Relaxed structures: I4/mcm CuAl2(211) on I41/amd SrCu2O2(100)

3 cells of CuAl2(211) on 2 of SrCu2O2(100), with [1-31] along [001]; the film is strained by +1.6% and −4.9% in the plane and +2.4% along its normal. The learned potential PET-MAD placed the film on the substrate, for up to three pairs of terminations. DFT then relaxed up to 6 Å on each side of the interface, with the rest of the substrate held and the rest of the film rigid, and the same atoms of each slab alone.

The strained slab of I4/mcm CuAl2(211) alone (60 Al and 30 Cu atoms), relaxed in r2SCAN+rVV10:
90
Lattice="0 9.8326 0 -10.8364 0 0 0 0 24" pbc="T T F"
Cu -6.498 3.159 6.713
Cu -10.11 6.437 6.713
Cu -2.886 9.715 6.713
Al -9.98 0.872 7.018
Al -2.755 4.149 7.018
Al -6.368 7.427 7.018
Al -4.446 1.892 7.113
Al -8.058 5.169 7.113
Al -0.834 8.447 7.114
Al -7.146 0.827 7.187
Al -10.758 4.105 7.187
Al -3.534 7.382 7.187
Al -1.683 1.782 7.517
Al -5.295 5.06 7.517
Al -8.908 8.338 7.517
Cu -8.627 2.812 7.708
Cu -1.402 6.09 7.708
Cu -5.014 9.367 7.708
Cu -10.573 2.325 8.996
Cu -3.349 5.603 8.996
Cu -6.961 8.88 8.996
Al -3.097 0.011 9.247
Al -6.709 3.288 9.247
Al -10.322 6.566 9.247
Al -3.85 3.105 9.499
Al -7.462 6.383 9.499
Al -0.237 9.66 9.499
Al -8.484 1.041 9.639
Al -1.26 4.319 9.639
Al -4.872 7.596 9.639
Al -5.621 0.902 9.924
Al -9.233 4.179 9.924
Al -2.008 7.457 9.924
Cu -1.716 1.868 10.168
Cu -5.328 5.146 10.168
Cu -8.94 8.424 10.168
Cu -3.652 1.357 11.395
Cu -7.264 4.635 11.395
Cu -0.04 7.912 11.395
Al -10.591 2.332 11.623
Al -3.367 5.609 11.623
Al -6.979 8.887 11.623
Al -1.561 0.09 12.038
Al -7.707 2.191 11.96
Al -5.174 3.368 12.038
Al -0.483 5.468 11.96
Al -8.786 6.645 12.038
Al -4.095 8.746 11.96
Al -2.316 3.233 12.343
Al -5.928 6.511 12.343
Al -9.54 9.789 12.343
Cu -5.627 0.913 12.573
Cu -9.239 4.191 12.573
Cu -2.015 7.468 12.573
Cu -7.581 0.418 13.773
Cu -0.357 3.695 13.773
Cu -3.969 6.973 13.773
Al -3.662 1.359 14.033
Al -7.274 4.637 14.033
Al -0.05 7.914 14.033
Al -0.81 1.268 14.329
Al -4.422 4.546 14.329
Al -8.034 7.823 14.329
Al -9.06 2.43 14.441
Al -1.836 5.707 14.441
Al -5.448 8.985 14.441
Al -6.196 2.252 14.692
Al -9.808 5.53 14.692
Al -2.584 8.807 14.692
Cu -2.352 3.235 14.93
Cu -5.964 6.513 14.93
Cu -9.576 9.79 14.93
Cu -4.316 2.767 16.222
Cu -7.928 6.045 16.222
Cu -0.704 9.322 16.222
Al -7.64 0.501 16.413
Al -0.416 3.779 16.413
Al -4.028 7.056 16.413
Al -2.209 1.467 16.744
Al -5.821 4.744 16.744
Al -9.433 8.022 16.744
Al -4.92 0.416 16.838
Al -8.532 3.693 16.838
Al -1.307 6.971 16.838
Al -10.149 1.394 16.918
Al -2.925 4.672 16.918
Al -6.537 7.949 16.918
Cu -6.467 2.43 17.235
Cu -10.079 5.708 17.235
Cu -2.855 8.985 17.235
